Relaxed structures: F-43m LuNiSb(110) on Fm-3m MgO(100)

2 cells of LuNiSb(110) on 6 of MgO(100), with [001] along [011]; the film is strained by +1.3% and −4.5% in the plane and +1.1% along its normal. The learned potential PET-MAD placed the film on the substrate, for up to three pairs of terminations. DFT then relaxed up to 6 Å on each side of the interface, with the rest of the substrate held and the rest of the film rigid, and the same atoms of each slab alone.

The interface (22 Lu, 54 Mg, 22 Ni, 54 O and 22 Sb atoms), relaxed in r2SCAN+rVV10:
174
Lattice="5.9181 0 0 0 8.8772 0 0 0 56" pbc="T T F"
Mg 2.956 0 7.109
Mg 5.915 0 7.109
O 1.477 1.479 7.093
O 4.436 1.479 7.093
Mg 2.956 2.959 7.109
Mg 5.915 2.959 7.109
O 1.477 4.438 7.093
O 4.436 4.438 7.093
Mg 2.956 5.918 7.109
Mg 5.915 5.918 7.109
O 1.477 7.397 7.093
O 4.436 7.397 7.093
O 2.956 -0.001 9.216
O 5.915 -0.001 9.216
Mg 1.477 1.479 9.197
Mg 4.436 1.479 9.197
O 2.956 2.958 9.216
O 5.915 2.958 9.216
Mg 1.477 4.439 9.197
Mg 4.436 4.439 9.197
O 2.956 5.918 9.216
O 5.915 5.918 9.216
Mg 1.477 7.397 9.197
Mg 4.436 7.397 9.197
Mg 2.957 0 11.291
Mg 5.916 0 11.291
O 1.478 1.479 11.309
O 4.437 1.479 11.309
Mg 2.957 2.959 11.291
Mg 5.916 2.959 11.291
O 1.478 4.438 11.309
O 4.437 4.438 11.309
Mg 2.957 5.918 11.291
Mg 5.916 5.918 11.291
O 1.478 7.397 11.309
O 4.437 7.397 11.309
O 0 0 13.391
O 2.959 0 13.391
Mg 1.48 1.48 13.391
Mg 4.439 1.48 13.391
O 0 2.959 13.391
O 2.959 2.959 13.391
Mg 1.48 4.439 13.391
Mg 4.439 4.439 13.391
O 0 5.918 13.391
O 2.959 5.918 13.391
Mg 1.48 7.398 13.391
Mg 4.439 7.398 13.391
Mg 0 0 15.484
Mg 2.959 0 15.484
O 1.48 1.48 15.484
O 4.439 1.48 15.484
Mg 0 2.959 15.484
Mg 2.959 2.959 15.484
O 1.48 4.439 15.484
O 4.439 4.439 15.484
Mg 0 5.918 15.484
Mg 2.959 5.918 15.484
O 1.48 7.398 15.484
O 4.439 7.398 15.484
O 0 0 17.576
O 2.959 0 17.576
Mg 1.48 1.48 17.576
Mg 4.439 1.48 17.576
O 0 2.959 17.576
O 2.959 2.959 17.576
Mg 1.48 4.439 17.576
Mg 4.439 4.439 17.576
O 0 5.918 17.576
O 2.959 5.918 17.576
Mg 1.48 7.398 17.576
Mg 4.439 7.398 17.576
O 1.477 1.487 19.687
O 4.437 1.483 19.664
Mg 2.961 2.959 19.676
Mg 5.913 2.959 19.675
O 1.477 4.431 19.687
O 4.437 4.435 19.664
Mg 2.962 5.92 19.68
Mg 5.911 5.919 19.68
O 1.477 7.397 19.682
O 4.438 7.397 19.672
Mg 2.962 8.875 19.68
Mg 5.911 8.876 19.68
Mg 4.435 1.477 21.746
Mg 4.435 4.44 21.746
O 2.982 0.014 21.774
O 5.888 0.017 21.779
Mg 1.476 1.489 21.781
O 3.009 2.959 21.81
O 5.861 2.959 21.817
Mg 1.476 4.428 21.781
O 2.982 5.904 21.774
O 5.888 5.901 21.779
Mg 1.469 7.397 21.763
Mg 4.441 7.397 21.807
O 1.48 1.492 23.758
O 1.48 4.426 23.758
O 1.474 7.397 23.768
Mg 0.06 5.943 23.934
Mg 2.894 5.954 23.884
O 4.432 7.397 23.916
Mg 2.893 8.841 23.883
Mg 0.06 8.851 23.933
Mg 0.063 2.959 23.986
Mg 2.89 2.958 24.01
O 4.422 1.431 24.309
O 4.422 4.486 24.308
Lu 4.346 0.876 26.562
Lu 4.345 5.033 26.562
Sb 1.372 0.691 26.733
Sb 1.372 5.217 26.733
Ni 2.879 7.393 26.809
Ni 2.731 2.954 26.92
Sb 4.41 7.392 28.828
Ni 5.805 0.74 28.95
Sb 4.371 2.954 28.912
Ni 5.805 5.167 28.95
Lu 1.437 7.392 28.936
Lu 1.389 2.954 28.959
Sb 1.398 0.732 31.134
Lu 4.354 0.722 31.116
Ni 2.89 2.953 31.141
Sb 1.398 5.175 31.134
Lu 4.354 5.185 31.116
Ni 2.893 7.392 31.133
Ni 5.851 0.734 33.332
Lu 1.412 2.953 33.332
Sb 4.372 2.953 33.33
Ni 5.851 5.173 33.332
Lu 1.412 7.392 33.332
Sb 4.372 7.392 33.33
Sb 1.413 0.734 35.545
Lu 4.371 0.734 35.547
Ni 2.892 2.953 35.547
Sb 1.413 5.173 35.545
Lu 4.371 5.173 35.547
Ni 2.892 7.392 35.547
Ni 5.851 0.734 37.761
Lu 1.412 2.953 37.762
Sb 4.372 2.953 37.76
Ni 5.851 5.173 37.761
Lu 1.412 7.392 37.762
Sb 4.372 7.392 37.76
Sb 1.413 0.734 39.975
Lu 4.371 0.734 39.976
Ni 2.892 2.953 39.976
Sb 1.413 5.173 39.975
Lu 4.371 5.173 39.976
Ni 2.892 7.392 39.976
Ni 5.851 0.734 42.191
Lu 1.412 2.953 42.191
Sb 4.372 2.953 42.189
Ni 5.851 5.173 42.191
Lu 1.412 7.392 42.191
Sb 4.372 7.392 42.189
Sb 1.411 0.733 44.393
Lu 4.368 0.735 44.395
Ni 2.893 2.952 44.401
Sb 1.411 5.172 44.393
Lu 4.368 5.174 44.395
Ni 2.893 7.391 44.401
Ni 5.837 0.733 46.597
Lu 1.411 2.951 46.621
Sb 4.38 2.954 46.609
Ni 5.837 5.172 46.597
Lu 1.411 7.39 46.621
Sb 4.38 7.393 46.609
Ni 2.826 2.953 48.694
Ni 2.826 7.391 48.694
Lu 4.374 0.737 48.813
Lu 4.374 5.176 48.813
Sb 1.413 0.731 48.911
Sb 1.413 5.17 48.911

The strained slab of F-43m LuNiSb(110) alone (22 Lu, 22 Ni and 22 Sb atoms), relaxed in r2SCAN+rVV10:
66
Lattice="5.9181 0 0 0 8.8772 0 0 0 35.84" pbc="T T F"
Sb 1.292 0.732 6.724
Sb 1.292 5.171 6.724
Lu 4.256 0.733 6.937
Lu 4.256 5.171 6.937
Ni 2.747 2.951 7.036
Ni 2.747 7.39 7.036
Ni 5.732 0.732 9.101
Lu 1.342 2.951 9.06
Sb 4.312 2.952 9.078
Ni 5.732 5.171 9.101
Lu 1.342 7.39 9.06
Sb 4.312 7.39 9.078
Sb 1.335 0.732 11.285
Lu 4.29 0.732 11.29
Ni 2.822 2.952 11.29
Sb 1.335 5.171 11.285
Lu 4.29 5.171 11.29
Ni 2.822 7.39 11.291
Ni 5.781 0.732 13.492
Lu 1.341 2.952 13.492
Sb 4.302 2.952 13.491
Ni 5.781 5.171 13.492
Lu 1.341 7.39 13.492
Sb 4.302 7.39 13.491
Sb 1.343 0.732 15.705
Lu 4.301 0.732 15.707
Ni 2.822 2.952 15.707
Sb 1.343 5.171 15.705
Lu 4.301 5.171 15.707
Ni 2.822 7.39 15.707
Ni 5.781 0.732 17.922
Lu 1.341 2.952 17.922
Sb 4.302 2.952 17.92
Ni 5.781 5.171 17.922
Lu 1.341 7.39 17.922
Sb 4.302 7.39 17.92
Sb 1.343 0.732 20.135
Lu 4.301 0.732 20.137
Ni 2.822 2.952 20.137
Sb 1.343 5.171 20.135
Lu 4.301 5.171 20.137
Ni 2.822 7.39 20.137
Sb 4.302 2.952 22.35
Sb 4.302 7.39 22.35
Ni 5.781 0.732 22.351
Lu 1.341 2.952 22.351
Ni 5.781 5.171 22.351
Lu 1.341 7.39 22.351
Sb 1.34 0.731 24.554
Lu 4.298 0.734 24.555
Ni 2.823 2.95 24.561
Sb 1.34 5.17 24.554
Lu 4.298 5.172 24.555
Ni 2.823 7.389 24.561
Ni 5.766 0.732 26.758
Lu 1.34 2.949 26.782
Sb 4.31 2.953 26.77
Ni 5.766 5.17 26.758
Lu 1.34 7.388 26.782
Sb 4.31 7.391 26.77
Ni 2.755 2.951 28.855
Ni 2.755 7.389 28.855
Lu 4.304 0.736 28.973
Lu 4.304 5.174 28.973
Sb 1.342 0.729 29.072
Sb 1.342 5.168 29.072
